Relaxed point defects in Ba8HfTi7O24 (I4mm)

Each is one defect in a periodic cell, named by the atoms that it adds and removes. Nearby atoms may have rearranged, and its site needn't be the most stable one. Unless it was free, the lattice is the bulk crystal's, which may come from another functional.

One interstitial Ni atom (Ba16Hf2NiO48Ti14, charge +2), relaxed in r2SCAN:
81
Lattice="4.0022 -4.0022 8.2039 -4.0022 4.0022 8.2039 -8.0045 -8.0045 0" pbc="T T T"
O -4.171 -6.047 1.946
O -6.05 -7.904 1.97
O -7.918 -6.035 1.97
Ni -6.061 -6.047 1.994
Hf -3.968 -3.955 2.049
Ti -0.061 -0.048 2.15
O -0.019 -0.002 3.994
Ba -6.012 -9.965 4.125
Ba -9.977 -5.997 4.126
Ba -1.986 -5.986 4.126
O -4.016 -3.999 4.079
Ba -6 -1.974 4.127
Ba -1.996 -1.983 4.141
Ba -5.996 -5.983 4.523
O -6.059 -8.033 6.133
O -8.046 -6.042 6.138
O -3.995 -6.028 6.149
O -6.043 -3.981 6.148
O -2.029 -4.003 6.101
O -4.016 -2.015 6.106
O -0.028 -2.011 6.097
O -2.029 -0.015 6.095
Ti -7.99 -7.983 6.246
Ti -3.959 -7.94 6.216
Ti -7.957 -3.95 6.22
Ti -3.923 -3.909 6.198
Ti 0.054 -3.939 6.23
Ti -3.944 0.068 6.231
O -3.985 -8.02 8.048
O -8.037 -3.968 8.051
O -3.998 -3.985 8.109
O 0.006 -4 8.062
O -4.014 0.02 8.065
O -0.017 -0.002 8.106
Ba -5.935 -10.018 8.17
Ba -2.009 -5.962 8.159
Ba -10.032 -5.921 8.169
Ba -5.961 -5.947 8.217
Ba -5.975 -1.996 8.159
Ba -2.011 -2 8.183
O -2.059 -8.16 10.142
O -5.942 -8.026 10.173
O -3.977 -6.038 10.193
O -8.038 -5.928 10.177
O -0.037 -5.946 10.166
O -6.054 -3.963 10.191
O -2.024 -3.992 10.188
O 2.012 -3.987 10.191
O -0.008 -2.058 10.169
O -4.005 -2.009 10.191
O -5.96 -0.025 10.163
O -2.072 0.006 10.165
O -4.001 2.029 10.195
Ti -4.039 -7.919 10.341
Ti -7.933 -4.025 10.343
Ti 0.013 -3.976 10.336
Ti -3.925 -3.914 10.296
Ti -3.989 0.022 10.333
Hf -0.016 -0.003 10.251
O -3.983 -8.015 12.178
O -8.03 -3.97 12.181
O -3.998 -3.983 12.16
O 0.003 -4.003 12.167
O -4.017 0.018 12.165
Ba -5.978 -5.965 12.279
Ba -1.997 -1.984 12.317
O -0.023 -0.008 12.26
O -6.033 -8.029 14.225
O -8.044 -6.022 14.226
O -3.993 -6.02 14.22
O -6.039 -3.979 14.215
Ti -7.986 -7.97 14.327
O -2.036 -4.002 14.263
O -4.015 -2.018 14.267
O -0.021 -2.043 14.269
O -2.056 -0.009 14.266
Ti -3.918 -3.909 14.364
Ba -6.001 -5.985 15.891
O -4.006 -3.993 16.25
O -0.012 0.002 16.209
Ba -1.961 -1.951 16.368

One interstitial Ni atom (Ba16Hf2NiO48Ti14, charge +4, atomic moments summing to 1.8 μB), relaxed in r2SCAN:
81
Lattice="4.0022 -4.0022 8.2039 -4.0022 4.0022 8.2039 -8.0045 -8.0045 0" pbc="T T T"
Ba -6.028 -6.026 0.002
Hf -4.027 -4.025 2.01
Ti -7.951 -7.957 2.062
Ba -1.968 -1.965 3.545
O -0.007 -0.003 3.937
Ba -6.02 -6.019 4.075
O -3.985 -3.983 4.067
Ba 1.975 -1.98 4.083
Ba -1.98 1.977 4.081
O -1.99 -0.192 6.05
O -6.04 -8.03 6.078
O -8.031 -6.035 6.082
O -3.984 -5.991 6.074
Ti -4.125 -4.124 6.137
O -5.992 -3.98 6.073
O 1.965 -3.967 6.091
O -1.996 -3.791 6.064
O -3.791 -1.996 6.06
Ni -1.995 -1.993 6.088
O -0.196 -1.987 6.058
O -3.97 1.968 6.091
Ti -3.958 -8.039 6.223
Ti -7.891 -7.889 6.217
Ti 0.103 -4.103 6.209
Ti -8.043 -3.961 6.223
Ti -4.102 0.107 6.203
O -4.011 -7.987 8.03
O -7.991 -4.007 8.03
O -3.985 -3.982 8.017
O -0.047 -3.965 8.037
O -3.967 -0.045 8.03
O -0.01 -0.006 8.075
Ba -5.981 -10.025 8.208
Ba -5.969 -5.968 8.238
Ba -2.041 -5.964 8.213
Ba -5.963 -2.039 8.213
Ba -2.024 2.023 8.209
Ba -2.055 -2.051 8.654
O -0.021 -5.946 10.112
O 1.99 -3.971 10.115
O -5.948 -0.016 10.107
O -3.974 2 10.119
O -3.996 -10.006 10.178
O -5.939 -8 10.181
O -2.067 -8.001 10.158
O -4.007 -5.981 10.224
O -8.002 -5.936 10.185
O -10.01 -3.993 10.174
O -5.985 -4.004 10.22
O -8.003 -2.065 10.163
O 0.009 -2.049 10.242
O -2.053 0.014 10.238
Hf -7.979 -7.977 10.297
O -2.014 -4.026 10.276
Ti -0.008 -3.993 10.343
O -4.029 -2.007 10.281
Ti -3.996 -0.011 10.348
Ti -4.003 -8.008 10.362
Ti -8.002 -4.001 10.362
Ti -4.042 -4.045 10.41
O -3.996 -8.013 12.199
O -8.015 -3.993 12.198
O 0.03 -4.034 12.202
O -4.04 0.036 12.204
O -7.997 -7.994 12.322
Ba -6 -5.999 12.309
Ba -2.001 -6.001 12.288
O -4.018 -4.015 12.257
Ba -6.001 -2 12.29
Ba -2.01 -2.007 12.34
O -5.99 -7.999 14.293
O -8.001 -5.989 14.294
O -4.004 -5.996 14.293
O -6 -4.003 14.29
O -1.98 -4.031 14.288
O -4.033 -1.976 14.292
Ti -7.944 -7.94 14.364
Ti -4.054 -4.057 14.403
O -7.994 -7.99 16.244
O -4.011 -4.009 16.256
Ba -1.967 -1.969 16.365

One interstitial Ni atom (Ba16Hf2NiO48Ti14, atomic moments summing to 1.9 μB), loosely relaxed in r2SCAN:
81
Lattice="4.0022 -4.0022 8.2039 -4.0022 4.0022 8.2039 -8.0045 -8.0045 0" pbc="T T T"
Ni -6.081 -6.044 2.016
Hf -3.992 -3.99 2.044
Ti -0.014 -0.034 2.128
O -0.002 0.002 3.993
Ba -6.017 -9.984 4.123
Ba -9.982 -6.018 4.124
Ba -1.992 -6.017 4.128
O -4.007 -4.007 4.079
Ba -6.01 -1.997 4.127
Ba -1.992 -1.995 4.127
Ba -5.994 -6.004 4.512
O -6.012 -8.032 6.139
O -8.03 -6.011 6.139
O -3.973 -6.007 6.147
O -6.007 -3.975 6.142
O -1.998 -3.995 6.097
O -3.994 -1.997 6.101
O -0.009 -1.994 6.09
O -1.995 -0.008 6.089
Ti -4.007 -8.006 6.225
Ti -8.002 -4.013 6.223
Ti -3.963 -3.964 6.199
Ti 0.005 -4.002 6.225
Ti -3.998 0.004 6.225
Ti -0.032 -0.035 6.229
O -3.985 -8.026 8.068
O -8.028 -3.985 8.065
O -3.991 -3.988 8.115
O 0.004 -4.008 8.069
O -4.01 0.006 8.069
O -0.017 -0.014 8.105
Ba -5.958 -10.045 8.165
Ba -10.046 -5.956 8.167
Ba -5.969 -5.969 8.215
Ba -2.023 -5.986 8.161
Ba -5.984 -2.029 8.163
Ba -2.027 -2.029 8.181
O -2.056 -8.019 10.142
O -8.048 -2.051 10.148
O -4.05 -10.016 10.182
O -5.951 -7.996 10.173
O -4.006 -6.007 10.197
O -0.016 -5.953 10.172
O -8.016 -5.945 10.178
O -10.038 -4.021 10.176
O -6.034 -3.995 10.194
O -2.021 -4.003 10.192
O 2 -4.015 10.193
O -0.007 -2.064 10.174
O -4.007 -2.003 10.196
O -5.957 -0.009 10.167
O -2.068 0.002 10.169
Hf -0.01 -0.008 10.247
O -4.02 2.021 10.198
Ti -4.018 -7.993 10.331
Ti -7.97 -4.014 10.334
Ti -3.958 -3.989 10.297
Ti 0.025 -4.004 10.332
Ti -4.005 -0.011 10.332
O -3.978 -8.023 12.174
O -8.026 -3.978 12.178
O -3.992 -3.989 12.169
O 0.003 -4.009 12.177
O -4.012 0.004 12.176
Ba -5.982 -5.985 12.277
Ba -2.011 -2.014 12.315
O -0.016 -0.012 12.266
O -5.985 -8.026 14.227
O -8.024 -5.984 14.232
O -3.98 -5.995 14.235
O -5.997 -3.985 14.236
O -2.003 -3.997 14.268
O -3.995 -2.004 14.271
O -0.007 -2.015 14.276
O -2.017 -0.005 14.272
Ti -0.034 -0.036 14.335
Ti -3.961 -3.966 14.365
Ba -6.01 -6.02 15.947
O -0.002 0.003 16.235
O -3.994 -3.996 16.261
Ba -1.969 -1.971 16.379

One interstitial Ni atom (Ba16Hf2NiO48Ti14, charge +1, atomic moments summing to 1 μB), loosely relaxed in r2SCAN:
81
Lattice="4.0022 -4.0022 8.2039 -4.0022 4.0022 8.2039 -8.0045 -8.0045 0" pbc="T T T"
Ni -6.123 -6.11 2.018
Hf -3.994 -3.979 2.043
Ti -7.994 -7.98 2.131
O -0.008 0.007 3.986
Ba -6.006 -9.96 4.116
Ba -9.974 -5.991 4.115
Ba -1.982 -5.982 4.107
O -4.02 -4.004 4.082
Ba -1.988 -1.973 4.117
Ba -5.982 -5.969 4.512
O -6.056 -8.03 6.128
O -8.041 -6.044 6.133
O -3.988 -6.03 6.15
O -6.041 -3.975 6.148
O -2.025 -4 6.094
O -4.009 -2.013 6.099
O -0.025 -2.012 6.09
O -2.024 -0.013 6.086
Ti -7.988 -7.972 6.236
Ti -3.954 -7.94 6.215
Ti -7.954 -3.938 6.216
Ti -3.917 -3.902 6.194
Ti 0.054 -3.93 6.22
Ti -3.946 0.07 6.219
O -3.987 -8.023 8.05
O -8.038 -3.971 8.05
O -3.997 -3.983 8.098
O 0 -3.995 8.056
O -4.011 0.015 8.055
O -0.02 -0.006 8.099
Ba -5.946 -10.012 8.173
Ba -2.008 -5.956 8.174
Ba -10.027 -5.932 8.173
Ba -5.961 -5.946 8.224
Ba -5.969 -1.994 8.174
Ba -2.014 -1.999 8.195
O -2.068 -8.07 10.135
O -8.082 -2.054 10.143
O -4.076 -10.042 10.184
O -5.953 -8.001 10.17
O -4.001 -6.037 10.197
O -0.039 -5.952 10.168
O -8.013 -5.94 10.175
O -10.055 -4.063 10.182
O -6.05 -3.988 10.194
O -2.042 -4 10.189
O 1.975 -4.025 10.188
O -0.009 -2.058 10.171
O -4.013 -2.028 10.193
O -5.965 -0.027 10.164
O -2.072 0.003 10.167
O -4.038 1.988 10.192
Ti -4.019 -7.929 10.338
Ti -7.944 -4.005 10.341
Ti 0.06 -3.987 10.335
Ti -3.927 -3.913 10.302
Hf -0.007 0.007 10.251
Ti -4.001 0.074 10.335
O -3.982 -8.018 12.185
O -8.031 -3.968 12.187
O -3.999 -3.985 12.184
O 0.003 -4 12.18
O -4.014 0.018 12.18
Ba -5.977 -5.964 12.27
Ba -1.994 -5.971 12.311
Ba -1.995 -1.981 12.299
O -0.022 -0.007 12.268
O -6.032 -8.023 14.234
O -8.036 -6.021 14.237
O -3.991 -6.024 14.224
O -6.036 -3.98 14.221
Ti -7.979 -7.963 14.333
O -2.03 -3.999 14.261
O -4.011 -2.018 14.265
O -0.019 -2.035 14.276
O -2.048 -0.008 14.274
Ti -3.915 -3.899 14.35
Ba -5.983 -5.969 15.934
O -8.006 -7.992 16.23
O -4.003 -3.99 16.243
Ba -1.964 -1.95 16.378

One interstitial Ni atom (Ba16Hf2NiO48Ti14, charge +3, atomic moments summing to 0.9 μB), loosely relaxed in r2SCAN:
81
Lattice="4.0022 -4.0022 8.2039 -4.0022 4.0022 8.2039 -8.0045 -8.0045 0" pbc="T T T"
Hf -4.029 -4.029 2.018
Ti -7.949 -7.958 2.069
Ba -1.971 -1.969 3.552
O -8 -8.005 3.924
O -4.006 -3.992 4.048
Ba -6.017 -6.017 4.09
Ba -1.994 -5.983 4.103
Ba 1.974 -1.98 4.088
Ba -1.981 1.962 4.094
O -1.983 -0.135 6.049
O -6.048 -8.037 6.08
O -8.024 -6.03 6.084
O -3.989 -5.993 6.079
O -5.984 -3.972 6.076
O 1.958 -3.964 6.09
O -1.995 -3.852 6.063
O -3.796 -1.994 6.062
Ni -1.993 -1.992 6.089
O -0.188 -1.987 6.06
Ti -3.966 -8.036 6.221
Ti -7.925 -7.893 6.23
Ti -4.081 -4.113 6.162
Ti 0.058 -4.095 6.232
Ti -8.029 -3.963 6.222
Ti -4.063 0.096 6.222
O -4.013 -7.987 8.031
O -7.99 -4.007 8.032
O -4.007 -3.989 8.041
O -3.981 -0.038 8.045
O -0.025 -3.967 8.056
O 0.002 -0.004 8.089
Ba -5.97 -10.026 8.21
Ba -5.968 -5.965 8.229
Ba -2.043 -5.952 8.198
Ba -5.973 -2.043 8.213
Ba -2.023 2.022 8.196
Ba -2.057 -2.063 8.642
O -2.072 -7.999 10.142
O -0.022 -5.949 10.112
O 1.994 -3.972 10.121
O -5.951 -0.015 10.107
O -3.974 2.008 10.118
O -3.997 -10 10.175
O -5.938 -7.999 10.186
O -4.009 -5.986 10.224
O -8.003 -5.934 10.187
O -10.006 -3.993 10.164
O -5.992 -4.003 10.227
O -8.004 -2.069 10.157
O 0.009 -2.046 10.237
O -2.051 0.016 10.226
Hf -7.979 -7.975 10.292
O -2.021 -4.029 10.269
Ti -0.001 -3.995 10.337
O -4.032 -2.01 10.273
Ti -3.996 -0.01 10.34
Ti -4.001 -8.013 10.362
Ti -4.041 -4.051 10.401
Ti -8.001 -3.999 10.363
O -3.993 -8.018 12.198
O -8.017 -3.988 12.199
O 0.021 -4.031 12.18
O -4.025 0.038 12.177
O -7.998 -7.996 12.317
Ba -5.997 -5.997 12.313
Ba -1.997 -5.999 12.292
O -4.019 -4.012 12.251
Ba -2.013 -2.009 12.354
O -5.988 -7.995 14.289
O -8.003 -5.987 14.291
O -4.002 -5.996 14.288
O -6.003 -4.007 14.287
O -1.974 -4.035 14.289
O -4.024 -1.981 14.295
O 0.024 -2.03 14.296
Ti -7.955 -7.947 14.361
Ti -4.046 -4.051 14.397
O -7.995 -7.989 16.238
O -4.012 -4.011 16.25
Ba -6.029 -6.028 16.4
Ba -1.969 -1.966 16.357
